Relaxed structures from a DFT study of the Ni adatom on Ni/Si-terminated fluorite NiSi2(110)

They can include metastable forms and reference structures, such as a clean host or a free molecule. Learned potentials proposed many of the starting structures, and made any amorphous part.

The clean face (5 Ni and 10 Si atoms), relaxed in r2SCAN with the first 6 atoms held:
15
Lattice="3.8085 0 0 0 5.3861 0 0 0 23" pbc="T T F"
Ni 0 0 6.5
Si 1.904 1.347 6.5
Si 1.904 4.04 6.5
Si 0 1.347 8.404
Ni 1.904 2.693 8.404
Si 0 4.04 8.404
Ni 0 0 10.319
Si 1.904 1.355 10.305
Si 1.904 4.031 10.305
Ni 1.904 2.693 12.149
Si 0 1.343 12.272
Si 0 4.043 12.272
Ni 0 0 14.085
Si 1.904 1.434 14.162
Si 1.904 3.952 14.162

A slab (30 Ni and 60 Si atoms), relaxed in r2SCAN with the first 36 atoms held:
90
Lattice="11.4256 0 0 0 10.7722 0 0 0 23" pbc="T T F"
Ni 0 0 6.5
Ni 3.808 0 6.5
Ni 7.617 0 6.5
Si 1.904 1.347 6.5
Si 5.713 1.347 6.5
Si 9.521 1.347 6.5
Si 1.904 4.04 6.5
Si 5.713 4.04 6.5
Si 9.521 4.04 6.5
Ni 0 5.386 6.5
Ni 3.808 5.386 6.5
Ni 7.617 5.386 6.5
Si 1.904 6.733 6.5
Si 5.713 6.733 6.5
Si 9.521 6.733 6.5
Si 1.904 9.426 6.5
Si 5.713 9.426 6.5
Si 9.521 9.426 6.5
Si 0 1.347 8.404
Si 3.808 1.347 8.404
Si 7.617 1.347 8.404
Ni 1.904 2.693 8.404
Ni 5.713 2.693 8.404
Ni 9.521 2.693 8.404
Si 0 4.04 8.404
Si 3.808 4.04 8.404
Si 7.617 4.04 8.404
Si 0 6.733 8.404
Si 3.808 6.733 8.404
Si 7.617 6.733 8.404
Ni 1.904 8.079 8.404
Ni 5.713 8.079 8.404
Ni 9.521 8.079 8.404
Si 0 9.426 8.404
Si 3.808 9.426 8.404
Si 7.617 9.426 8.404
Ni 0 0 10.316
Ni 3.808 0 10.316
Ni 7.617 0 10.316
Si 1.904 1.355 10.3
Si 5.713 1.355 10.3
Si 9.521 1.355 10.3
Si 1.904 4.031 10.3
Si 5.713 4.031 10.3
Si 9.521 4.031 10.3
Ni 0 5.386 10.316
Ni 3.808 5.386 10.316
Ni 7.617 5.386 10.316
Si 1.904 6.741 10.3
Si 5.713 6.741 10.3
Si 9.521 6.741 10.3
Si 1.904 9.418 10.3
Si 5.713 9.418 10.3
Si 9.521 9.418 10.3
Ni 1.904 2.693 12.14
Ni 5.713 2.693 12.14
Ni 9.521 2.693 12.14
Ni 1.904 8.079 12.14
Ni 5.713 8.079 12.14
Ni 9.521 8.079 12.14
Si 0 1.347 12.262
Si 3.808 1.347 12.262
Si 7.617 1.347 12.262
Si 0 4.04 12.262
Si 3.808 4.04 12.262
Si 7.617 4.04 12.262
Si 0 6.733 12.262
Si 3.808 6.733 12.262
Si 7.617 6.733 12.262
Si 0 9.426 12.262
Si 3.808 9.426 12.262
Si 7.617 9.426 12.262
Ni 0 0 14.076
Ni 3.808 0 14.076
Ni 7.617 0 14.076
Si 1.904 1.431 14.147
Si 5.713 1.431 14.147
Si 9.521 1.431 14.147
Si 1.904 3.955 14.147
Si 5.713 3.955 14.147
Si 9.521 3.955 14.147
Ni 0 5.386 14.076
Ni 3.808 5.386 14.076
Ni 7.617 5.386 14.076
Si 1.904 6.817 14.147
Si 5.713 6.817 14.147
Si 9.521 6.817 14.147
Si 1.904 9.342 14.147
Si 5.713 9.342 14.147
Si 9.521 9.342 14.147

A slab (31 Ni and 60 Si atoms), relaxed in r2SCAN with the first 36 atoms held:
91
Lattice="11.4256 0 0 0 10.7722 0 0 0 23" pbc="T T F"
Ni 0 0 6.5
Ni 3.808 0 6.5
Ni 7.617 0 6.5
Si 1.904 1.347 6.5
Si 5.713 1.347 6.5
Si 9.521 1.347 6.5
Si 1.904 4.04 6.5
Si 5.713 4.04 6.5
Si 9.521 4.04 6.5
Ni 0 5.386 6.5
Ni 3.808 5.386 6.5
Ni 7.617 5.386 6.5
Si 1.904 6.733 6.5
Si 5.713 6.733 6.5
Si 9.521 6.733 6.5
Si 1.904 9.426 6.5
Si 5.713 9.426 6.5
Si 9.521 9.426 6.5
Si 0 1.347 8.404
Si 3.808 1.347 8.404
Si 7.617 1.347 8.404
Ni 1.904 2.693 8.404
Ni 5.713 2.693 8.404
Ni 9.521 2.693 8.404
Si 0 4.04 8.404
Si 3.808 4.04 8.404
Si 7.617 4.04 8.404
Si 0 6.733 8.404
Si 3.808 6.733 8.404
Si 7.617 6.733 8.404
Ni 1.904 8.079 8.404
Ni 5.713 8.079 8.404
Ni 9.521 8.079 8.404
Si 0 9.426 8.404
Si 3.808 9.426 8.404
Si 7.617 9.426 8.404
Ni 3.806 -0.001 10.318
Ni 7.62 -0.001 10.318
Si 1.905 1.357 10.314
Si 5.713 1.353 10.3
Si 9.521 1.357 10.314
Si 1.905 4.029 10.314
Si 5.713 4.033 10.3
Si 9.521 4.029 10.314
Ni 0 5.403 10.289
Ni 3.806 5.387 10.318
Ni 7.62 5.387 10.318
Si 5.713 6.743 10.307
Si 1.91 6.75 10.302
Si 9.516 6.75 10.302
Si 1.91 9.408 10.302
Si 5.713 9.415 10.307
Si 9.516 9.408 10.302
Ni 0 10.755 10.289
Ni 5.712 2.693 12.14
Si -0.001 1.285 12.169
Ni 1.91 2.693 12.178
Ni 9.514 2.693 12.178
Si 0 4.101 12.168
Ni 1.905 8.079 12.158
Ni 5.713 8.079 12.161
Ni 9.521 8.079 12.158
Si 3.814 1.342 12.265
Si 7.61 1.343 12.265
Si 3.814 4.043 12.265
Si 7.61 4.043 12.265
Si 0 6.732 12.263
Si 3.81 6.727 12.273
Si 7.616 6.727 12.273
Si 0.001 9.427 12.264
Si 3.81 9.431 12.273
Si 7.616 9.431 12.272
Ni 11.424 2.694 14.014
Ni 0.001 0.009 14.059
Ni 0.001 5.376 14.059
Ni 3.828 5.387 14.092
Ni 7.599 5.387 14.092
Ni 3.828 10.771 14.093
Ni 7.599 10.77 14.092
Si 1.961 1.357 14.211
Si 5.713 1.433 14.152
Si 9.466 1.354 14.21
Si 1.962 4.029 14.213
Si 5.713 3.953 14.152
Si 9.466 4.032 14.212
Si 1.912 6.79 14.159
Si 5.713 6.816 14.172
Si 9.516 6.789 14.159
Si 5.713 9.342 14.172
Si 1.911 9.368 14.159
Si 9.516 9.368 14.159

A slab (31 Ni and 60 Si atoms), relaxed in r2SCAN with the first 36 atoms held:
91
Lattice="11.4256 0 0 0 10.7722 0 0 0 23" pbc="T T F"
Ni 0 0 6.5
Ni 3.808 0 6.5
Ni 7.617 0 6.5
Si 1.904 1.347 6.5
Si 5.713 1.347 6.5
Si 9.521 1.347 6.5
Si 1.904 4.04 6.5
Si 5.713 4.04 6.5
Si 9.521 4.04 6.5
Ni 0 5.386 6.5
Ni 3.808 5.386 6.5
Ni 7.617 5.386 6.5
Si 1.904 6.733 6.5
Si 5.713 6.733 6.5
Si 9.521 6.733 6.5
Si 1.904 9.426 6.5
Si 5.713 9.426 6.5
Si 9.521 9.426 6.5
Si 0 1.347 8.404
Si 3.808 1.347 8.404
Si 7.617 1.347 8.404
Ni 1.904 2.693 8.404
Ni 5.713 2.693 8.404
Ni 9.521 2.693 8.404
Si 0 4.04 8.404
Si 3.808 4.04 8.404
Si 7.617 4.04 8.404
Si 0 6.733 8.404
Si 3.808 6.733 8.404
Si 7.617 6.733 8.404
Ni 1.904 8.079 8.404
Ni 5.713 8.079 8.404
Ni 9.521 8.079 8.404
Si 0 9.426 8.404
Si 3.808 9.426 8.404
Si 7.617 9.426 8.404
Si 1.904 4.077 10.242
Si 5.701 1.335 10.302
Si 9.533 1.335 10.302
Si 1.904 1.363 10.301
Si 5.706 4.007 10.312
Si 9.529 4.007 10.312
Ni 3.823 5.405 10.295
Ni 7.617 5.352 10.318
Ni 11.411 5.405 10.295
Si 1.904 6.742 10.298
Si 5.729 6.73 10.284
Si 9.505 6.73 10.284
Si 1.904 9.416 10.314
Si 5.705 9.417 10.304
Si 9.529 9.417 10.304
Ni 0.008 10.771 10.34
Ni 3.801 10.771 10.339
Ni 7.617 10.762 10.306
Ni 1.905 2.814 12.035
Ni 5.733 8.053 12.128
Ni 9.501 8.053 12.129
Ni 5.698 2.642 12.152
Ni 9.536 2.642 12.152
Si 3.838 4.038 12.217
Si 11.396 4.037 12.217
Ni 1.904 8.065 12.158
Si 7.617 9.406 12.241
Si 7.617 1.319 12.258
Si 7.617 3.985 12.263
Si 3.822 6.716 12.251
Si 7.617 6.696 12.253
Si 11.412 6.716 12.251
Si 3.835 9.409 12.269
Si 11.399 9.409 12.269
Si 0.09 1.323 12.409
Si 3.719 1.323 12.409
Ni 1.904 1.519 13.975
Si 1.904 3.926 14.08
Si 5.708 3.918 14.149
Si 9.526 3.918 14.149
Ni 7.617 5.342 14.069
Ni 3.834 5.351 14.051
Ni 11.401 5.35 14.051
Si 1.904 6.664 14.134
Si 5.734 6.779 14.133
Si 9.5 6.779 14.133
Ni 7.617 10.733 14.072
Si 5.691 1.379 14.153
Si 9.542 1.379 14.153
Si 1.904 9.108 14.202
Si 5.735 9.283 14.15
Si 9.499 9.283 14.15
Ni 3.819 10.615 14.198
Ni 11.415 10.615 14.198
Si 1.904 0.135 15.661

A slab (31 Ni and 60 Si atoms), relaxed in r2SCAN with the first 36 atoms held:
91
Lattice="11.4256 0 0 0 10.7722 0 0 0 23" pbc="T T F"
Ni 0 0 6.5
Ni 3.808 0 6.5
Ni 7.617 0 6.5
Si 1.904 1.347 6.5
Si 5.713 1.347 6.5
Si 9.521 1.347 6.5
Si 1.904 4.04 6.5
Si 5.713 4.04 6.5
Si 9.521 4.04 6.5
Ni 0 5.386 6.5
Ni 3.808 5.386 6.5
Ni 7.617 5.386 6.5
Si 1.904 6.733 6.5
Si 5.713 6.733 6.5
Si 9.521 6.733 6.5
Si 1.904 9.426 6.5
Si 5.713 9.426 6.5
Si 9.521 9.426 6.5
Si 0 1.347 8.404
Si 3.808 1.347 8.404
Si 7.617 1.347 8.404
Ni 1.904 2.693 8.404
Ni 5.713 2.693 8.404
Ni 9.521 2.693 8.404
Si 0 4.04 8.404
Si 3.808 4.04 8.404
Si 7.617 4.04 8.404
Si 0 6.733 8.404
Si 3.808 6.733 8.404
Si 7.617 6.733 8.404
Ni 1.904 8.079 8.404
Ni 5.713 8.079 8.404
Ni 9.521 8.079 8.404
Si 0 9.426 8.404
Si 3.808 9.426 8.404
Si 7.617 9.426 8.404
Ni 0.003 0 10.319
Ni 3.805 0 10.319
Ni 7.617 0 10.312
Si 1.904 1.357 10.303
Si 5.715 1.353 10.298
Si 9.52 1.353 10.298
Si 1.904 4.03 10.309
Si 5.713 4.035 10.298
Si 9.521 4.035 10.298
Ni 0.001 5.386 10.31
Ni 3.807 5.386 10.31
Ni 7.617 5.386 10.31
Si 1.904 6.742 10.309
Si 5.713 6.738 10.298
Si 9.521 6.738 10.298
Si 1.904 9.415 10.303
Si 5.715 9.419 10.298
Si 9.52 9.419 10.298
Ni 5.718 2.697 12.137
Ni 9.516 2.697 12.137
Ni 5.718 8.075 12.137
Ni 9.516 8.075 12.137
Ni 1.904 2.693 12.162
Ni 1.904 8.079 12.162
Si 7.617 1.349 12.255
Si 3.82 1.351 12.257
Si 11.414 1.351 12.257
Si 3.821 4.047 12.262
Si 7.617 4.044 12.257
Si 11.413 4.047 12.262
Si 3.82 6.725 12.262
Si 7.617 6.728 12.258
Si 11.413 6.726 12.262
Si 3.82 9.421 12.257
Si 7.617 9.423 12.255
Si 11.414 9.421 12.257
Ni 3.826 0 14.062
Ni 7.617 0 14.064
Ni 11.408 0 14.062
Si 5.721 1.428 14.149
Si 9.513 1.428 14.149
Ni 3.838 5.386 14.082
Ni 7.617 5.386 14.078
Ni 11.396 5.386 14.082
Si 5.721 9.343 14.149
Si 9.513 9.344 14.149
Si 1.904 1.363 14.16
Si 1.904 3.821 14.178
Si 5.715 3.944 14.154
Si 9.519 3.944 14.154
Si 5.715 6.827 14.154
Si 9.519 6.828 14.154
Si 1.904 6.952 14.178
Si 1.904 9.409 14.16
Ni 1.903 5.386 15.64

A slab (31 Ni and 60 Si atoms), relaxed in r2SCAN with the first 36 atoms held:
91
Lattice="11.4256 0 0 0 10.7722 0 0 0 23" pbc="T T F"
Ni 0 0 6.5
Ni 3.808 0 6.5
Ni 7.617 0 6.5
Si 1.904 1.347 6.5
Si 5.713 1.347 6.5
Si 9.521 1.347 6.5
Si 1.904 4.04 6.5
Si 5.713 4.04 6.5
Si 9.521 4.04 6.5
Ni 0 5.386 6.5
Ni 3.808 5.386 6.5
Ni 7.617 5.386 6.5
Si 1.904 6.733 6.5
Si 5.713 6.733 6.5
Si 9.521 6.733 6.5
Si 1.904 9.426 6.5
Si 5.713 9.426 6.5
Si 9.521 9.426 6.5
Si 0 1.347 8.404
Si 3.808 1.347 8.404
Si 7.617 1.347 8.404
Ni 1.904 2.693 8.404
Ni 5.713 2.693 8.404
Ni 9.521 2.693 8.404
Si 0 4.04 8.404
Si 3.808 4.04 8.404
Si 7.617 4.04 8.404
Si 0 6.733 8.404
Si 3.808 6.733 8.404
Si 7.617 6.733 8.404
Ni 1.904 8.079 8.404
Ni 5.713 8.079 8.404
Ni 9.521 8.079 8.404
Si 0 9.426 8.404
Si 3.808 9.426 8.404
Si 7.617 9.426 8.404
Si 1.904 3.99 10.238
Si 1.905 6.782 10.239
Ni 0.014 0 10.333
Ni 3.794 0 10.333
Ni 7.617 0 10.305
Si 5.711 1.347 10.299
Si 9.523 1.348 10.299
Si 1.904 1.375 10.327
Si 5.714 4.027 10.31
Si 9.52 4.027 10.31
Ni 3.826 5.386 10.314
Ni 7.617 5.386 10.322
Ni 11.407 5.386 10.314
Si 5.714 6.745 10.31
Si 9.52 6.745 10.31
Si 1.904 9.397 10.327
Si 5.711 9.425 10.299
Si 9.523 9.425 10.299
Ni 5.739 2.666 12.146
Ni 9.494 2.666 12.146
Ni 1.904 5.386 12.108
Ni 5.739 8.106 12.146
Ni 9.494 8.106 12.146
Ni 1.904 2.741 12.173
Ni 1.904 8.031 12.174
Si 7.617 1.32 12.267
Si 0.012 1.364 12.275
Si 3.796 1.363 12.277
Si 3.89 4.01 12.309
Si 7.617 4.035 12.264
Si 11.343 4.011 12.308
Si 7.617 6.737 12.264
Si 3.89 6.761 12.309
Si 11.344 6.762 12.308
Si 0.012 9.409 12.276
Si 3.795 9.408 12.276
Si 7.617 9.452 12.267
Ni 0.003 0.001 14.074
Ni 3.805 -0.001 14.075
Ni 7.617 0 14.1
Ni 3.844 5.386 14.105
Ni 7.617 5.386 14.083
Ni 11.389 5.386 14.105
Si 5.719 1.418 14.163
Si 9.515 1.419 14.163
Si 1.905 1.454 14.161
Si 5.729 3.934 14.166
Si 9.504 3.935 14.166
Si 5.729 6.838 14.166
Si 9.504 6.838 14.166
Si 1.903 9.319 14.161
Si 5.719 9.353 14.163
Si 9.516 9.354 14.163
Si 1.904 3.991 14.323
Si 1.904 6.781 14.322

A slab (31 Ni and 60 Si atoms), relaxed in r2SCAN with the first 36 atoms held:
91
Lattice="11.4256 0 0 0 10.7722 0 0 0 23" pbc="T T F"
Ni 0 0 6.5
Ni 3.808 0 6.5
Ni 7.617 0 6.5
Si 1.904 1.347 6.5
Si 5.713 1.347 6.5
Si 9.521 1.347 6.5
Si 1.904 4.04 6.5
Si 5.713 4.04 6.5
Si 9.521 4.04 6.5
Ni 0 5.386 6.5
Ni 3.808 5.386 6.5
Ni 7.617 5.386 6.5
Si 1.904 6.733 6.5
Si 5.713 6.733 6.5
Si 9.521 6.733 6.5
Si 1.904 9.426 6.5
Si 5.713 9.426 6.5
Si 9.521 9.426 6.5
Si 0 1.347 8.404
Si 3.808 1.347 8.404
Si 7.617 1.347 8.404
Ni 1.904 2.693 8.404
Ni 5.713 2.693 8.404
Ni 9.521 2.693 8.404
Si 0 4.04 8.404
Si 3.808 4.04 8.404
Si 7.617 4.04 8.404
Si 0 6.733 8.404
Si 3.808 6.733 8.404
Si 7.617 6.733 8.404
Ni 1.904 8.079 8.404
Ni 5.713 8.079 8.404
Ni 9.521 8.079 8.404
Si 0 9.426 8.404
Si 3.808 9.426 8.404
Si 7.617 9.426 8.404
Ni 0.026 0 10.336
Ni 3.784 0 10.339
Ni 7.591 0 10.276
Si 9.517 1.328 10.285
Si 5.697 1.358 10.292
Si 1.901 4.043 10.321
Si 5.728 4.047 10.274
Si 9.528 4.015 10.312
Ni 3.821 5.386 10.279
Ni 7.642 5.386 10.299
Ni 11.407 5.386 10.322
Si 1.901 6.729 10.32
Si 5.728 6.725 10.274
Si 9.528 6.757 10.313
Si 5.697 9.414 10.292
Si 9.517 9.444 10.285
Si 1.902 1.402 10.352
Si 1.902 9.371 10.352
Ni 9.478 2.619 12.133
Ni 5.717 2.738 12.115
Ni 5.717 8.034 12.115
Ni 9.478 8.152 12.134
Si 7.562 1.329 12.203
Ni 1.915 2.792 12.248
Si 7.628 4.04 12.225
Si 3.844 4.081 12.23
Si 3.844 6.691 12.23
Si 7.628 6.732 12.226
Ni 1.915 7.981 12.247
Si 7.563 9.442 12.203
Si 0.02 1.383 12.27
Si 3.826 1.387 12.256
Si 11.314 4.045 12.335
Si 11.315 6.726 12.336
Si 0.02 9.389 12.269
Si 3.827 9.385 12.256
Ni 1.487 5.384 13.496
Ni 3.864 -0.001 14.026
Ni 7.56 0 14.018
Ni 0.013 0 14.054
Si 9.478 1.288 14.143
Si 5.729 1.46 14.12
Ni 3.946 5.386 14.108
Ni 7.745 5.386 14.089
Ni 10.572 5.386 14.06
Si 5.729 9.311 14.12
Si 9.478 9.484 14.143
Si 1.941 1.325 14.166
Si 5.803 3.938 14.181
Si 5.803 6.833 14.181
Si 1.941 9.447 14.166
Si 9.298 3.628 14.256
Si 9.298 7.144 14.257
Si 2.407 3.641 14.474
Si 2.403 7.129 14.472

A slab (31 Ni and 60 Si atoms), relaxed in r2SCAN with the first 36 atoms held:
91
Lattice="11.4256 0 0 0 10.7722 0 0 0 23" pbc="T T F"
Ni 0 0 6.5
Ni 3.808 0 6.5
Ni 7.617 0 6.5
Si 1.904 1.347 6.5
Si 5.713 1.347 6.5
Si 9.521 1.347 6.5
Si 1.904 4.04 6.5
Si 5.713 4.04 6.5
Si 9.521 4.04 6.5
Ni 0 5.386 6.5
Ni 3.808 5.386 6.5
Ni 7.617 5.386 6.5
Si 1.904 6.733 6.5
Si 5.713 6.733 6.5
Si 9.521 6.733 6.5
Si 1.904 9.426 6.5
Si 5.713 9.426 6.5
Si 9.521 9.426 6.5
Si 0 1.347 8.404
Si 3.808 1.347 8.404
Si 7.617 1.347 8.404
Ni 1.904 2.693 8.404
Ni 5.713 2.693 8.404
Ni 9.521 2.693 8.404
Si 0 4.04 8.404
Si 3.808 4.04 8.404
Si 7.617 4.04 8.404
Si 0 6.733 8.404
Si 3.808 6.733 8.404
Si 7.617 6.733 8.404
Ni 1.904 8.079 8.404
Ni 5.713 8.079 8.404
Ni 9.521 8.079 8.404
Si 0 9.426 8.404
Si 3.808 9.426 8.404
Si 7.617 9.426 8.404
Si 1.904 1.309 10.242
Ni 7.617 0.034 10.318
Si 5.706 1.379 10.312
Si 9.529 1.379 10.312
Si 1.904 4.023 10.301
Si 5.701 4.051 10.302
Si 9.533 4.051 10.302
Ni 0.008 5.387 10.339
Ni 3.801 5.387 10.339
Ni 7.617 5.396 10.306
Si 1.904 6.742 10.314
Si 5.705 6.741 10.304
Si 9.529 6.741 10.304
Si 1.904 9.416 10.298
Si 5.729 9.428 10.284
Si 9.505 9.428 10.284
Ni 3.823 10.754 10.295
Ni 11.412 10.754 10.295
Ni 1.904 2.572 12.035
Ni 5.733 8.105 12.129
Ni 9.501 8.105 12.128
Si 3.838 1.348 12.218
Si 11.396 1.348 12.218
Ni 5.698 2.744 12.152
Ni 9.536 2.744 12.152
Si 7.617 6.752 12.241
Ni 1.904 8.094 12.158
Si 7.617 1.401 12.263
Si 7.617 4.066 12.258
Si 3.835 6.748 12.269
Si 11.399 6.749 12.269
Si 3.823 9.442 12.251
Si 11.412 9.442 12.251
Si 7.617 9.462 12.253
Si 0.09 4.062 12.409
Si 3.719 4.062 12.409
Ni 1.905 3.868 13.974
Ni 3.834 0.035 14.051
Ni 7.617 0.044 14.069
Ni 11.401 0.035 14.051
Si 1.905 1.46 14.08
Si 5.708 1.468 14.149
Si 9.526 1.468 14.149
Ni 7.617 5.425 14.072
Si 9.499 6.875 14.15
Si 5.734 9.378 14.134
Si 9.501 9.379 14.133
Si 1.904 9.493 14.134
Si 5.692 4.007 14.153
Si 9.543 4.007 14.153
Ni 3.819 5.543 14.198
Ni 11.416 5.543 14.197
Si 5.735 6.875 14.15
Si 1.905 7.049 14.202
Si 1.904 5.251 15.662
